FeNi2Cu (P4/mmm)

This crystal was built from FePd2Cu (P4/mmm; itself a constructed crystal) by replacing Pd by Ni.

How was it computed?
Our DFT code relaxed the cell in r2SCAN, with our DFT code's soft PAW datasets, plane waves to 500 eV, Gaussian smearing of 0.1 eV. A copy was also relaxed with PBEsol (our DFT code), the machine-learned potential PET-OMat-S and TM (VASP).

Computing times, on virtual CPUs of a shared AMD EPYC server
Method | k-points | One run
r2SCAN (our DFT code) | 14×14×5 | 63 s on 1 CPU
PBEsol (our DFT code) | 14×14×5 | 40 s on 1 CPU
r2SCAN+rVV10 (our DFT code) | 14×14×5 | 1.7 min on 1 CPU
TM (VASP) | 14×14×5 | not given
PET-OMat-S | n/a | 1 s on 1 CPU
PBEsol+DMFT (w2dynamics) | 24×24×8 | not given
One run is the wall time to compute the 4-atom cell from scratch, at fixed geometry with those k-points, plus any analysis of its bands, orbitals and charges, which differs between methods. DMFT's k-points and times are for primitive cells, which can have fewer atoms, and one run covers its bands and all the iterations of its loop.

r2SCAN tends to overstate a metal's moments. TM is Tao and Mo's meta-GGA, which comes from an expansion of the density matrix. The density of states is a broadened average over interpolated bands, and can be 20% or more from the value at the Fermi level itself. Bulk FeNi2Cu was computed with parallel spins. At its relaxed geometry under PBEsol, the lower of two antiparallel starts ends within 15 meV per magnetic atom, so the true order is left open.

What does the calculation predict?
Property | Method and value
Formation energy (eV/atom) | r2SCAN gives −0.022, PBEsol gives −0.015, PET-OMat-S gives −0.020, TM gives −0.013
Spin moment per atom (μB) | r2SCAN gives 1.00, PBEsol gives 0.85, TM gives 0.91
Volume per atom (Å³) | r2SCAN gives 11.06, PBEsol gives 10.76, PET-OMat-S gives 11.19, TM gives 10.87
Bulk modulus (GPa) | PBEsol gives 199, PET-OMat-S gives 162
Density of states at E_F (states/eV per atom) | r2SCAN gives 0.63, PBEsol gives 0.79, TM gives 0.68
Shear modulus (GPa) | PBEsol gives 87, PET-OMat-S gives 74
Debye temperature from elasticity (K) | PBEsol gives 465, PET-OMat-S gives 431

It has no band gap in r2SCAN, and the states at the Fermi level are mainly Ni d and Fe d. The hybrid HSE06 in our DFT code has no result, as it relaxes the crystal to another structure. Dynamical mean-field theory (PBEsol+DMFT in w2dynamics; U = 6.6 eV and J = 0.82 eV on Fe d; U = 8.5 eV and J = 0.93 eV on Ni d) describes the paramagnet at 600 K. Such results depend on U and J. The paramagnet is a bad metal, in which d electrons of Fe scatter too strongly to form quasiparticles, so it has no mass enhancement. It has unscreened d moments of up to 2.2 μB.

What is known of its stability?
At 0 K, r2SCAN finds no imaginary vibration at the zone centre.

Where are the atoms?
Tetragonal, P4/mmm (No. 123), with a = 2.524 Å, c = 6.941 Å
Fe 1a (0, 0, 0)
Cu 1b (0, 0, 1/2)
Ni 2h (1/2, 1/2, 0.249)